Relaxed structures from a DFT study of interstitial H in amorphous Ga-Zn oxide (Ga:Zn = 1:2)

They can include metastable forms and reference structures, such as a clean host or a free molecule. Learned potentials proposed many of the starting structures, and made any amorphous part.

A periodic cell (Ga24HO84Zn48, charge -1), relaxed in r2SCAN:
157
Lattice="12.5407 0 0 0 12.5407 0 0 0 12.5407" pbc="T T T"
O 11.82 0.594 0.037
Zn 11.246 7.365 0.064
Zn 2.155 11.072 0.1
O 7.013 11.572 0.096
Ga 7.278 7.755 0.214
O 0.382 10.315 0.402
Zn 0.994 3.918 0.481
O 6.608 3.034 0.58
Ga 5.628 10.506 0.595
Ga 10.266 4.783 0.7
O 8.917 1.325 0.826
O 9.667 6.539 0.83
O 4.479 1.411 0.958
O 1.943 5.605 0.983
Ga 11.653 11.536 1.004
O 9.957 10.912 1.055
Zn 2.636 1.053 1.181
Zn 7.075 4.83 1.286
Ga 3.273 6.87 1.344
Zn 8.402 12.052 1.377
O 8.835 3.915 1.461
O 11.917 4.544 1.501
Zn 12.135 1.663 1.668
O 12.261 7.427 1.704
Zn 0.82 8.952 1.693
O 1.424 2.463 1.848
O 7.385 7.967 2.061
O 2.651 8.403 2.086
O 2.449 11.876 2.152
Zn 5.618 2.184 2.324
O 5.3 10.034 2.337
Ga 8.996 2.3 2.436
O 4.793 6.651 2.374
Ga 0.25 5.873 2.512
O 12.24 12.262 2.621
O 4.182 3.604 2.721
Zn 9.191 7.295 2.677
O 10.709 1.773 2.947
Ga 5.738 8.289 2.866
Zn 4.117 11.357 3.106
O 7.335 1.795 3.179
Ga 2.389 3.39 3.17
O 6.711 4.778 3.207
O 7.976 11.491 3.289
O 1.559 4.977 3.522
Ga 4.938 5.108 3.471
O 10.014 8.858 3.483
O 0.635 9.713 3.497
Ga 1.221 11.48 3.541
H 9.292 3.384 3.842
O 5.112 0.32 3.866
Zn 2.483 8.919 3.945
Ga 6.956 0.244 4.109
Ga 11.205 0.477 4.19
Ga 8.2 4.486 4.244
O 9.134 6.037 4.154
Zn 11.77 8.539 4.172
Ga 9.062 10.233 4.195
O 12.235 6.615 4.283
O 2.872 10.767 4.523
O 5.308 8.373 4.638
O 2.526 2.474 4.773
O 10.325 11.461 4.882
O 0.383 12.416 5.023
O 4.162 5.385 5.067
Zn 4.135 1.258 5.22
Zn 1.355 5.968 5.182
Zn 10.674 5.958 5.295
O 2.265 7.736 5.471
O 10.555 1.403 5.719
Zn 4.246 7.186 5.704
O 8.184 9.627 5.686
Zn 1.309 1.359 5.829
O 7.302 0.658 5.89
O 7.976 3.707 5.923
Zn 3.451 3.867 6.045
Zn 6.298 9.327 6.007
O 11.352 4.331 6.11
O 12.252 9.129 6.121
Zn 11.896 11.022 6.124
O 5.013 2.696 6.151
Zn 9.33 0.098 6.286
Zn 3.434 11.097 6.335
Ga 6.785 2.425 6.44
Zn 9.883 3.063 6.359
O 2.96 0.458 6.625
O 1.789 4.827 6.761
Ga 1.405 8.659 6.851
O 5.356 10.854 6.858
O 10.035 6.793 6.987
Zn 8.651 8.208 7.019
Ga 0.158 3.96 7.287
O 0.581 2.19 7.382
O 6.789 8.09 7.492
O 2.292 10.065 7.548
O 4.039 7.067 7.587
Zn 11.348 8.101 7.566
Zn 6.918 11.767 7.607
O 11.479 11.594 7.881
O 8.737 11.971 7.903
Zn 2.562 6.081 8.12
O 0.653 7.445 8.056
Zn 12.077 0.817 8.333
O 6.835 2.1 8.276
O 9.542 3.342 8.292
Zn 10.006 5.257 8.308
Ga 2.713 0.865 8.422
O 9.895 9.125 8.478
Ga 5.519 7.421 8.608
Zn 4.855 10.572 8.76
Ga 9.991 10.979 8.793
O 3.358 2.514 8.905
O 11.947 4.665 8.87
O 1.218 0.161 9.23
Zn 5.202 2.267 9.189
Zn 1.946 10.881 9.299
O 3.728 12.028 9.255
Ga 8.271 2.632 9.352
Zn 0.254 6.218 9.57
O 6.61 11.201 9.595
O 5.933 6.073 9.728
O 5 8.891 9.673
O 2.166 5.462 9.845
O 9.34 6.186 9.842
O 11.503 1.558 10.001
Zn 9.68 7.991 10.101
Zn 2.57 3.608 10.337
Zn 11.53 3.441 10.395
Zn 7.672 5.59 10.476
Zn 6.735 9.547 10.562
O 9.88 11.38 10.559
O 8.517 1.354 10.721
O 7.547 3.69 10.682
O 2.017 9.683 10.791
Zn 7.101 0.009 10.904
O 5.455 1.271 10.854
Zn 0.65 1.115 11.049
Zn 3.995 12.528 11.143
Zn 10.304 0.619 11.212
Zn 0.301 9.046 11.18
O 0.902 3.178 11.285
O 0.229 6.987 11.308
O 10.968 8.818 11.335
Zn 3.855 8.935 11.292
Zn 4.982 5.713 11.361
O 8.257 8.655 11.407
O 4.178 3.938 11.466
Zn 1.965 6.248 11.62
O 10.174 3.663 11.778
O 2.225 0.388 11.924
Zn 9.582 10.074 11.932
O 3.681 7.1 12.058
Ga 5.117 2.548 12.183
Ga 8.377 2.746 12.175
O 4.074 10.837 12.19
O 5.835 8.86 12.312
O 6.788 6.027 12.363

A periodic cell (Ga24HO84Zn48, charge -1), relaxed in HSE06:
157
Lattice="12.5407 0 0 0 12.5407 0 0 0 12.5407" pbc="T T T"
O 11.825 0.584 0.044
Zn 11.258 7.353 0.071
Zn 2.147 11.077 0.084
O 7.003 11.573 0.104
Ga 7.264 7.767 0.21
O 0.382 10.308 0.413
Zn 1.007 3.918 0.5
O 6.616 3.038 0.572
Ga 5.62 10.508 0.597
Ga 10.268 4.77 0.716
O 8.907 1.323 0.826
O 9.689 6.522 0.847
O 4.479 1.437 0.967
O 1.988 5.581 0.954
O 9.961 10.918 1.043
Ga 11.655 11.531 1.008
Zn 2.644 1.048 1.188
Zn 7.089 4.83 1.275
Ga 3.275 6.868 1.337
Zn 8.4 12.043 1.379
O 8.838 3.906 1.47
O 11.919 4.539 1.51
Zn 12.135 1.646 1.682
O 12.292 7.41 1.698
Zn 0.829 8.947 1.703
O 1.425 2.458 1.86
O 7.372 7.969 2.052
O 2.655 8.389 2.093
O 2.444 11.879 2.16
Zn 5.63 2.215 2.319
O 5.29 10.033 2.333
Ga 8.99 2.29 2.433
O 4.793 6.656 2.369
Ga 0.216 5.865 2.539
O 12.233 12.255 2.625
O 4.174 3.615 2.73
Zn 9.175 7.297 2.683
O 10.697 1.758 2.949
Ga 5.73 8.292 2.863
Zn 4.113 11.36 3.115
O 7.333 1.792 3.18
Ga 2.385 3.398 3.171
O 6.703 4.77 3.197
O 7.976 11.499 3.303
O 1.551 4.985 3.512
Ga 4.938 5.117 3.461
O 10.008 8.862 3.48
O 0.634 9.714 3.498
Ga 1.217 11.479 3.54
H 9.3 3.385 3.848
O 5.111 0.31 3.889
Zn 2.479 8.922 3.947
Ga 6.948 0.25 4.115
Ga 11.198 0.473 4.196
Ga 8.188 4.477 4.236
O 9.117 6.029 4.152
Zn 11.765 8.546 4.172
Ga 9.06 10.233 4.196
O 12.215 6.612 4.288
O 2.864 10.768 4.525
O 5.305 8.369 4.633
O 2.524 2.484 4.771
O 10.324 11.457 4.881
O 0.381 12.423 5.013
O 4.167 5.388 5.055
Zn 4.135 1.272 5.227
Zn 1.347 5.971 5.177
Zn 10.652 5.948 5.297
O 2.258 7.736 5.474
O 10.54 1.395 5.714
Zn 4.244 7.181 5.703
O 8.184 9.614 5.675
Zn 1.313 1.361 5.829
O 7.295 0.668 5.893
O 7.968 3.702 5.912
Zn 3.452 3.875 6.029
Zn 6.301 9.32 6.002
O 11.345 4.332 6.118
O 12.253 9.137 6.119
Zn 11.895 11.033 6.127
O 5.014 2.704 6.157
Zn 9.312 0.091 6.27
Zn 3.433 11.097 6.336
Ga 6.78 2.433 6.45
Zn 9.88 3.06 6.352
O 2.961 0.46 6.628
O 1.777 4.83 6.757
Ga 1.399 8.66 6.847
O 5.359 10.848 6.859
O 10.035 6.795 6.985
Zn 8.646 8.203 7.02
Ga 0.15 3.961 7.289
O 0.568 2.195 7.369
O 6.784 8.077 7.484
O 2.287 10.061 7.541
O 4.043 7.059 7.586
Zn 11.345 8.106 7.551
Zn 6.917 11.774 7.619
O 11.488 11.595 7.887
O 8.742 11.943 7.886
Zn 2.555 6.084 8.107
O 0.651 7.454 8.055
Zn 12.09 0.82 8.345
O 6.831 2.118 8.283
O 9.53 3.343 8.284
Zn 10.007 5.256 8.311
Ga 2.725 0.861 8.423
O 9.901 9.123 8.478
Ga 5.519 7.414 8.602
Zn 4.864 10.567 8.755
Ga 9.998 10.974 8.784
O 3.361 2.504 8.911
O 11.95 4.663 8.875
O 1.231 0.172 9.235
Zn 5.208 2.299 9.219
O 3.727 12.017 9.25
Zn 1.944 10.884 9.286
Ga 8.274 2.633 9.353
Zn 0.269 6.216 9.567
O 6.607 11.211 9.597
O 5.936 6.071 9.718
O 5.006 8.885 9.667
O 2.174 5.465 9.838
O 9.333 6.194 9.832
O 11.509 1.561 10.009
Zn 9.668 7.997 10.105
Zn 2.576 3.612 10.334
Zn 11.543 3.439 10.41
Zn 7.671 5.585 10.471
O 9.892 11.371 10.547
Zn 6.728 9.555 10.563
O 8.521 1.354 10.718
O 7.564 3.686 10.685
O 2.008 9.702 10.791
Zn 7.095 0.016 10.916
O 5.451 1.27 10.864
Zn 0.654 1.123 11.06
Zn 3.99 12.523 11.135
Zn 10.311 0.608 11.201
Zn 0.302 9.038 11.192
O 0.913 3.184 11.296
O 0.244 6.992 11.303
O 10.967 8.8 11.342
Zn 3.853 8.944 11.281
O 4.208 3.929 11.434
Zn 4.988 5.721 11.354
O 8.25 8.662 11.411
Zn 1.978 6.249 11.614
O 10.177 3.662 11.79
O 2.232 0.392 11.93
Zn 9.597 10.07 11.924
O 3.689 7.111 12.055
Ga 5.124 2.549 12.186
Ga 8.389 2.74 12.172
O 4.074 10.838 12.19
O 5.834 8.873 12.308
O 6.795 6.039 12.36

A periodic cell (Ga24HO84Zn48, charge -1), relaxed in r2SCAN:
157
Lattice="12.5407 0 0 0 12.5407 0 0 0 12.5407" pbc="T T T"
Zn 11.168 7.272 0.016
Zn 2.164 10.962 0.135
O 6.965 11.583 0.11
O 11.595 3.729 0.213
Ga 7.364 7.709 0.252
O 0.366 10.27 0.429
Zn 1.062 3.957 0.457
O 6.551 2.977 0.598
Ga 5.635 10.433 0.596
O 8.851 1.322 0.676
O 9.537 6.584 0.906
O 4.318 1.451 1.044
Ga 10.143 4.75 0.987
O 2.131 5.465 0.971
O 9.998 10.912 1.017
Ga 11.697 11.56 1.022
Zn 2.457 1.01 1.175
Zn 7.224 4.727 1.232
Zn 11.811 2.006 1.329
Ga 3.224 6.929 1.307
Zn 8.42 11.966 1.304
O 12.179 7.368 1.658
O 1.305 2.461 1.828
Zn 0.694 8.893 1.761
O 2.584 8.45 2.049
O 7.393 8.018 2.101
O 2.419 11.843 2.157
Ga 8.903 2.123 2.329
Zn 5.489 2.141 2.427
O 8.921 3.982 2.359
O 4.733 6.75 2.362
O 5.296 10.046 2.354
O 4.086 3.635 2.702
Ga 11.912 5.867 2.686
Zn 9.175 7.379 2.731
O 12.229 12.212 2.661
O 10.617 1.744 2.866
Ga 5.744 8.309 2.889
O 7.293 1.752 3.138
Ga 2.336 3.268 3.137
Zn 4.092 11.367 3.079
O 6.594 4.867 3.152
O 8.007 11.459 3.229
Ga 4.828 5.176 3.384
O 10.064 8.898 3.503
O 0.647 9.7 3.552
Ga 1.218 11.47 3.567
O 1.113 4.609 3.727
O 5.103 0.343 3.814
Zn 2.504 8.94 3.922
Ga 6.943 0.168 4.034
Ga 8.17 4.615 4.036
Ga 11.249 0.467 4.108
H 0.417 4.136 4.223
Ga 9.091 10.254 4.206
O 9.127 6.124 4.257
Zn 11.765 8.65 4.327
O 12.214 6.722 4.42
O 2.901 10.78 4.539
O 5.359 8.388 4.676
O 2.54 2.421 4.771
O 3.825 5.489 4.873
O 10.351 11.475 4.888
O 0.429 12.422 5.049
Zn 1.439 6.06 5.145
Zn 4.178 1.281 5.228
Zn 10.651 6.018 5.437
O 8.168 3.509 5.508
O 2.288 7.812 5.506
O 10.631 1.401 5.631
Zn 4.272 7.208 5.692
O 8.221 9.63 5.683
O 7.352 0.614 5.771
O 5.142 2.859 5.828
Zn 1.357 1.326 5.911
Zn 3.463 3.891 5.966
O 11.479 4.344 6.018
Zn 6.335 9.4 6.045
Zn 9.356 0.129 6.223
Ga 6.857 2.405 6.238
Zn 10.012 3.076 6.236
O 12.243 9.227 6.221
Zn 11.914 11.139 6.2
Zn 3.484 11.117 6.342
O 3.072 0.5 6.661
O 1.812 4.857 6.748
Ga 1.409 8.724 6.883
O 5.417 10.953 6.853
Zn 8.674 8.239 7.035
O 10.059 6.801 7.12
Ga 0.194 4.007 7.321
O 0.582 2.239 7.383
O 6.82 8.115 7.492
O 4.181 6.915 7.556
O 2.334 10.106 7.569
Zn 11.36 8.16 7.652
Zn 6.893 12.071 7.665
O 8.773 12.109 7.896
O 11.516 11.674 7.976
O 6.813 1.88 8.053
O 9.456 3.358 8.112
Zn 2.624 6.082 8.101
O 0.669 7.479 8.067
Zn 12.143 0.902 8.415
Zn 10.004 5.215 8.418
Ga 2.951 0.907 8.477
O 9.871 9.176 8.495
Ga 5.609 7.374 8.627
Zn 4.948 10.55 8.726
O 3.64 2.569 8.829
Ga 9.965 11.041 8.788
O 11.955 4.644 8.935
Ga 8.252 2.475 9.111
O 1.35 0.286 9.213
Zn 1.979 10.95 9.316
O 3.801 11.98 9.295
Zn 5.481 2.647 9.465
Zn 0.286 6.25 9.56
O 5.018 8.867 9.644
O 6.684 11.161 9.577
O 2.184 5.462 9.809
O 6.065 6.102 9.802
O 9.352 6.112 9.945
O 11.513 1.696 10.071
Zn 9.619 7.95 10.065
Zn 2.732 3.623 10.201
O 7.157 3.481 10.273
O 8.505 1.333 10.598
Zn 11.888 3.502 10.64
Zn 6.752 9.494 10.571
O 9.871 11.395 10.566
Zn 7.758 5.362 10.689
O 1.994 9.688 10.763
Zn 7.055 12.496 10.901
Zn 0.734 1.09 11.046
O 5.455 1.251 10.957
Zn 10.322 0.623 11.18
Zn 3.836 8.934 11.226
Zn 0.318 8.985 11.207
Zn 4.022 12.477 11.187
O 1.22 3.076 11.251
O 0.252 6.912 11.344
O 10.985 8.736 11.274
O 4.303 3.954 11.375
Zn 5.024 5.793 11.388
O 8.298 8.646 11.421
Zn 1.994 6.158 11.627
O 2.232 0.263 11.938
Zn 9.675 10.033 11.904
Ga 8.023 2.586 11.98
O 3.657 7.136 12.021
O 8.916 4.166 12.219
O 4.082 10.763 12.195
Ga 4.981 2.525 12.27
O 5.896 8.808 12.32
O 6.752 6.008 12.434
O 11.825 0.569 12.536

A periodic cell (Ga24HO84Zn48, charge -1), relaxed in HSE06:
157
Lattice="12.5407 0 0 0 12.5407 0 0 0 12.5407" pbc="T T T"
O 11.827 0.56 -0.001
Zn 11.172 7.272 0.033
Zn 2.154 10.977 0.114
O 6.962 11.573 0.107
O 11.594 3.719 0.222
Ga 7.333 7.727 0.244
O 0.364 10.272 0.431
Zn 1.062 3.947 0.469
O 6.553 2.978 0.6
Ga 5.623 10.442 0.594
O 8.838 1.317 0.69
O 9.562 6.561 0.933
O 4.329 1.463 1.044
Ga 10.161 4.736 1.021
O 2.13 5.47 0.956
O 9.996 10.919 1.004
Ga 11.694 11.557 1.026
Zn 2.474 1.01 1.181
Zn 7.27 4.73 1.197
Zn 11.816 1.997 1.333
Ga 3.223 6.923 1.306
Zn 8.411 11.956 1.311
O 12.192 7.384 1.665
O 1.32 2.463 1.84
Zn 0.714 8.903 1.762
O 7.376 8.024 2.087
O 2.588 8.433 2.062
O 2.417 11.848 2.163
Ga 8.909 2.116 2.337
O 5.285 10.047 2.346
Zn 5.509 2.158 2.414
O 8.953 3.964 2.393
O 4.733 6.75 2.355
O 4.091 3.642 2.708
Ga 11.918 5.879 2.676
Zn 9.154 7.381 2.735
O 12.222 12.198 2.663
O 10.619 1.721 2.863
Ga 5.732 8.313 2.881
O 7.3 1.749 3.143
Ga 2.348 3.274 3.143
O 6.61 4.863 3.12
Zn 4.089 11.373 3.089
O 8.002 11.464 3.245
Ga 4.851 5.178 3.368
O 10.048 8.901 3.507
O 0.649 9.704 3.552
Ga 1.216 11.471 3.562
O 1.134 4.614 3.734
O 5.107 0.339 3.829
Zn 2.497 8.942 3.929
Ga 6.941 0.176 4.043
Ga 8.165 4.609 4.033
Ga 11.246 0.459 4.109
H 0.426 4.143 4.201
Ga 9.085 10.256 4.213
O 9.104 6.122 4.259
Zn 11.76 8.653 4.309
O 12.193 6.719 4.417
O 2.895 10.779 4.539
O 5.351 8.386 4.665
O 2.55 2.427 4.772
O 3.879 5.48 4.871
O 10.35 11.471 4.887
O 0.429 12.428 5.038
Zn 4.186 1.288 5.237
Zn 1.399 6.063 5.161
Zn 10.629 6.012 5.43
O 8.159 3.515 5.511
O 2.277 7.801 5.505
O 10.616 1.397 5.621
Zn 4.268 7.198 5.686
O 8.217 9.627 5.683
O 7.346 0.621 5.778
Zn 1.364 1.329 5.905
O 5.147 2.852 5.854
Zn 3.471 3.899 5.944
O 11.467 4.35 6.034
Zn 6.334 9.381 6.038
Zn 9.349 0.123 6.215
Zn 10.008 3.072 6.238
O 12.247 9.227 6.211
Zn 11.917 11.14 6.192
Ga 6.861 2.41 6.251
Zn 3.479 11.116 6.342
O 3.071 0.5 6.664
O 1.804 4.859 6.746
Ga 1.404 8.72 6.876
O 5.414 10.936 6.854
Zn 8.667 8.237 7.041
O 10.058 6.804 7.115
Ga 0.189 4.005 7.321
O 0.57 2.24 7.37
O 6.813 8.098 7.488
O 4.17 6.93 7.553
Zn 11.356 8.165 7.632
O 2.325 10.1 7.56
Zn 6.903 12.04 7.657
O 8.777 12.077 7.881
O 11.517 11.674 7.968
O 6.827 1.902 8.062
O 9.455 3.359 8.118
Zn 2.624 6.077 8.093
O 0.663 7.49 8.066
Zn 12.151 0.901 8.42
Zn 10.009 5.219 8.414
Ga 2.951 0.902 8.477
O 9.875 9.169 8.499
Ga 5.598 7.373 8.619
Zn 4.95 10.551 8.727
O 3.638 2.553 8.848
Ga 9.975 11.032 8.779
O 11.964 4.646 8.937
Ga 8.255 2.491 9.124
O 1.355 0.289 9.216
Zn 1.978 10.947 9.304
O 3.795 11.976 9.291
Zn 5.488 2.635 9.462
Zn 0.303 6.25 9.554
O 5.021 8.864 9.641
O 6.678 11.172 9.578
O 2.194 5.466 9.806
O 6.039 6.09 9.781
O 9.336 6.112 9.934
O 11.518 1.693 10.074
Zn 9.609 7.949 10.078
Zn 2.742 3.627 10.211
O 7.167 3.483 10.291
O 8.511 1.346 10.607
Zn 11.9 3.495 10.64
Zn 6.743 9.506 10.571
O 9.879 11.391 10.551
Zn 7.737 5.375 10.666
O 1.985 9.7 10.763
Zn 7.058 12.503 10.905
Zn 0.74 1.097 11.049
O 5.456 1.253 10.961
Zn 10.33 0.613 11.173
Zn 3.832 8.941 11.221
Zn 0.314 8.98 11.218
Zn 4.019 12.479 11.181
O 1.223 3.083 11.255
O 0.257 6.92 11.336
O 10.977 8.725 11.284
O 4.306 3.952 11.385
Zn 5.02 5.794 11.385
O 8.284 8.651 11.425
Zn 1.998 6.171 11.621
O 2.239 0.277 11.941
Zn 9.677 10.035 11.893
Ga 8.03 2.585 11.994
O 3.656 7.143 12.025
O 4.079 10.77 12.191
Ga 4.991 2.527 12.268
O 8.904 4.163 12.276
O 5.882 8.825 12.313
O 6.756 6.026 12.416

A periodic cell (Ga24HO84Zn48, charge -1), relaxed in r2SCAN:
157
Lattice="12.5407 0 0 0 12.5407 0 0 0 12.5407" pbc="T T T"
Zn 11.242 7.293 0.025
O 11.808 0.647 0.068
Zn 2.149 11.091 0.109
O 7.015 11.558 0.083
Ga 7.268 7.717 0.223
O 0.364 10.351 0.416
O 6.776 3.098 0.533
Zn 1.024 3.928 0.503
Ga 5.633 10.484 0.59
O 8.917 1.337 0.725
Ga 10.214 4.732 0.809
O 9.65 6.505 0.823
O 4.538 1.453 0.996
O 1.911 5.653 1.03
O 9.967 10.923 1.049
Ga 11.653 11.58 1.016
Zn 2.676 1.083 1.188
Zn 8.4 12.037 1.347
Ga 3.24 6.942 1.355
O 11.921 4.533 1.482
Zn 7.171 4.816 1.475
Zn 12.079 1.721 1.725
O 12.206 7.425 1.696
Zn 0.74 8.969 1.71
O 1.409 2.451 1.849
O 8.982 4.043 2.005
O 7.397 7.968 2.076
O 2.589 8.461 2.091
O 2.442 11.909 2.159
O 5.307 10.045 2.341
Ga 8.929 2.234 2.354
O 4.752 6.718 2.38
Zn 5.539 2.166 2.484
Ga 0.262 5.882 2.493
Zn 9.241 7.346 2.607
O 12.215 12.325 2.643
O 4.144 3.608 2.725
Ga 5.751 8.305 2.897
O 10.604 1.811 3.014
O 7.334 1.746 3.14
Zn 4.107 11.357 3.102
Ga 2.358 3.361 3.193
O 6.648 4.869 3.34
H 9.296 5.002 3.342
O 7.982 11.453 3.253
O 1.464 4.9 3.538
Ga 4.867 5.149 3.451
O 10.013 8.818 3.543
O 0.608 9.756 3.505
Ga 1.216 11.514 3.552
O 5.11 0.347 3.845
O 9.293 5.788 3.954
Zn 2.465 8.949 3.965
Ga 6.96 0.193 4.079
Ga 11.185 0.475 4.212
Zn 11.79 8.555 4.225
Ga 9.053 10.217 4.21
O 12.296 6.649 4.284
O 2.864 10.805 4.532
O 5.27 8.433 4.658
O 2.516 2.436 4.785
O 10.309 11.449 4.891
O 3.921 5.428 4.976
O 0.38 12.413 5.042
Ga 7.522 5.369 5.051
Zn 1.474 5.966 5.157
Zn 4.13 1.235 5.255
Zn 10.784 5.914 5.275
O 2.285 7.775 5.502
O 8.074 3.554 5.627
Zn 4.288 7.171 5.705
O 8.161 9.591 5.675
O 7.319 0.603 5.844
O 10.62 1.37 5.773
Zn 1.295 1.349 5.866
O 5.054 2.736 6.039
Zn 3.454 3.854 6.025
O 11.417 4.289 6.079
O 12.249 9.149 6.143
Zn 6.279 9.339 6.052
Zn 9.893 3.082 6.211
Zn 11.89 11.043 6.157
Zn 9.322 0.106 6.292
Ga 6.83 2.411 6.314
Zn 3.41 11.103 6.357
O 2.964 0.473 6.669
O 1.801 4.811 6.787
O 10.039 6.762 6.907
Ga 1.396 8.66 6.882
O 5.334 10.887 6.867
Zn 8.605 8.131 6.983
Ga 0.173 3.945 7.316
O 0.617 2.181 7.441
O 4.105 6.981 7.585
Zn 11.323 8.094 7.556
O 6.798 8.232 7.633
O 2.281 10.072 7.581
Zn 6.907 11.787 7.615
O 11.482 11.593 7.924
O 8.733 11.971 7.912
Zn 2.628 6.012 8.135
O 0.618 7.454 8.069
O 6.818 2.022 8.158
O 9.528 3.332 8.175
Zn 9.991 5.237 8.269
Zn 12.064 0.827 8.371
Ga 2.711 0.896 8.465
O 9.875 9.099 8.466
Ga 5.522 7.432 8.651
Zn 4.838 10.582 8.764
Ga 9.975 10.954 8.794
O 11.919 4.652 8.89
O 3.409 2.524 8.957
Zn 5.267 2.266 9.213
Ga 8.267 2.571 9.195
O 1.212 0.189 9.28
Zn 1.938 10.905 9.326
O 3.725 12.047 9.287
Zn 0.27 6.207 9.551
O 6.603 11.173 9.594
O 4.935 8.903 9.685
O 5.946 6.14 9.829
O 9.334 6.155 9.816
O 2.176 5.447 9.86
O 11.478 1.595 10.037
Zn 9.65 7.969 10.087
Zn 2.61 3.608 10.39
Zn 11.489 3.465 10.453
O 7.477 3.63 10.494
Zn 7.678 5.542 10.487
Zn 6.718 9.499 10.539
O 8.519 1.315 10.605
O 9.879 11.354 10.568
O 1.989 9.707 10.822
O 5.495 1.293 10.898
Zn 7.101 12.513 10.884
Zn 0.651 1.148 11.086
Zn 4.018 0.011 11.165
Zn 10.305 0.589 11.214
Zn 0.279 9.045 11.19
O 0.888 3.21 11.3
O 0.231 6.971 11.299
O 10.954 8.781 11.331
Zn 3.823 8.947 11.303
O 8.247 8.629 11.412
Zn 5.018 5.723 11.461
O 4.198 3.951 11.559
Zn 1.964 6.247 11.629
O 2.247 0.419 11.944
O 10.014 3.667 11.858
Zn 9.587 10.041 11.941
Ga 8.316 2.68 11.98
O 3.664 7.112 12.074
Ga 5.204 2.584 12.24
O 4.076 10.847 12.203
O 5.83 8.831 12.32
O 6.845 5.954 12.445

A periodic cell (Ga24HO84Zn48, charge -1), relaxed in HSE06:
157
Lattice="12.5407 0 0 0 12.5407 0 0 0 12.5407" pbc="T T T"
Zn 11.253 7.292 0.035
O 11.814 0.632 0.07
Zn 2.142 11.097 0.092
O 7.003 11.561 0.094
Ga 7.257 7.728 0.22
O 0.366 10.344 0.423
O 6.786 3.103 0.524
Zn 1.03 3.927 0.52
Ga 5.626 10.485 0.593
O 8.911 1.338 0.73
Ga 10.217 4.727 0.822
O 9.669 6.497 0.834
O 4.539 1.475 1.002
O 1.933 5.644 1.013
O 9.967 10.929 1.032
Ga 11.653 11.571 1.016
Zn 2.683 1.079 1.191
Zn 8.398 12.033 1.349
Ga 3.24 6.94 1.353
O 11.924 4.539 1.485
Zn 7.178 4.815 1.472
Zn 12.086 1.695 1.732
O 12.235 7.421 1.693
Zn 0.759 8.97 1.721
O 1.412 2.449 1.861
O 8.987 4.037 2.01
O 7.383 7.974 2.069
O 2.597 8.448 2.103
O 2.438 11.915 2.168
O 5.299 10.045 2.34
Ga 8.931 2.233 2.353
O 4.748 6.72 2.378
Zn 5.54 2.17 2.493
Ga 0.249 5.879 2.503
Zn 9.223 7.347 2.612
O 12.208 12.31 2.643
O 4.138 3.611 2.736
Ga 5.741 8.306 2.896
O 10.602 1.795 3.007
O 7.339 1.745 3.139
Zn 4.106 11.364 3.11
Ga 2.356 3.368 3.197
O 6.641 4.867 3.332
H 9.274 5.011 3.342
O 7.982 11.46 3.265
Ga 4.868 5.152 3.442
O 1.469 4.911 3.527
O 10.013 8.828 3.525
O 0.614 9.756 3.51
Ga 1.214 11.512 3.55
O 5.114 0.353 3.854
O 9.281 5.794 3.946
Zn 2.467 8.951 3.974
Ga 6.961 0.203 4.083
Ga 11.178 0.469 4.211
Zn 11.787 8.553 4.214
Ga 9.052 10.215 4.205
O 12.28 6.64 4.282
O 2.862 10.808 4.533
O 5.263 8.432 4.654
O 2.515 2.443 4.785
O 10.308 11.444 4.886
O 3.923 5.426 4.965
O 0.377 12.42 5.029
Ga 7.49 5.383 5.074
Zn 1.465 5.968 5.155
Zn 4.132 1.247 5.263
Zn 10.764 5.899 5.267
O 2.279 7.771 5.508
O 8.061 3.559 5.646
Zn 4.295 7.158 5.705
O 8.16 9.567 5.653
O 7.311 0.61 5.846
O 10.599 1.364 5.758
Zn 1.299 1.349 5.865
Zn 3.455 3.858 6.01
Zn 6.282 9.336 6.047
O 5.054 2.736 6.06
O 11.407 4.288 6.088
O 12.249 9.152 6.135
Zn 9.885 3.075 6.215
Zn 11.89 11.047 6.15
Zn 9.311 0.095 6.279
Ga 6.827 2.415 6.327
Zn 3.408 11.1 6.36
O 2.965 0.473 6.671
O 1.79 4.812 6.785
O 10.037 6.759 6.9
Ga 1.387 8.658 6.878
O 5.337 10.884 6.868
Zn 8.592 8.113 6.972
Ga 0.164 3.946 7.315
O 0.603 2.185 7.426
Zn 11.315 8.097 7.537
O 4.11 6.971 7.585
O 6.792 8.23 7.632
O 2.272 10.066 7.573
Zn 6.904 11.8 7.629
O 11.485 11.597 7.917
O 8.737 11.939 7.892
Zn 2.63 6.005 8.126
O 0.609 7.464 8.069
O 6.82 2.025 8.168
O 9.524 3.329 8.18
Zn 9.993 5.234 8.271
Zn 12.075 0.828 8.381
Ga 2.724 0.89 8.467
O 9.882 9.095 8.464
Ga 5.522 7.428 8.647
Zn 4.849 10.578 8.762
Ga 9.983 10.945 8.781
O 11.925 4.652 8.893
O 3.413 2.512 8.966
Zn 5.276 2.288 9.235
Ga 8.269 2.571 9.201
O 1.225 0.199 9.281
Zn 1.938 10.907 9.313
O 3.724 12.037 9.284
Zn 0.286 6.207 9.547
O 6.599 11.186 9.6
O 4.94 8.898 9.682
O 5.945 6.137 9.821
O 9.323 6.163 9.802
O 2.184 5.45 9.857
O 11.485 1.595 10.043
Zn 9.639 7.974 10.088
Zn 2.619 3.612 10.391
Zn 11.503 3.462 10.461
O 7.487 3.626 10.496
Zn 7.676 5.539 10.482
Zn 6.711 9.507 10.542
O 8.522 1.317 10.609
O 9.895 11.348 10.551
O 1.982 9.723 10.821
O 5.491 1.296 10.908
Zn 7.094 12.522 10.9
Zn 0.656 1.154 11.092
Zn 4.016 0.008 11.16
Zn 10.312 0.58 11.202
Zn 0.28 9.036 11.195
O 0.899 3.214 11.31
O 0.243 6.977 11.294
O 10.952 8.767 11.335
Zn 3.821 8.955 11.295
O 8.239 8.636 11.415
O 4.218 3.95 11.548
Zn 5.023 5.732 11.459
Zn 1.973 6.252 11.626
O 2.252 0.423 11.948
O 10.017 3.67 11.868
Zn 9.599 10.04 11.927
Ga 8.327 2.681 11.983
O 3.667 7.123 12.077
Ga 5.213 2.589 12.246
O 4.077 10.848 12.205
O 5.83 8.843 12.317
O 6.849 5.968 12.445
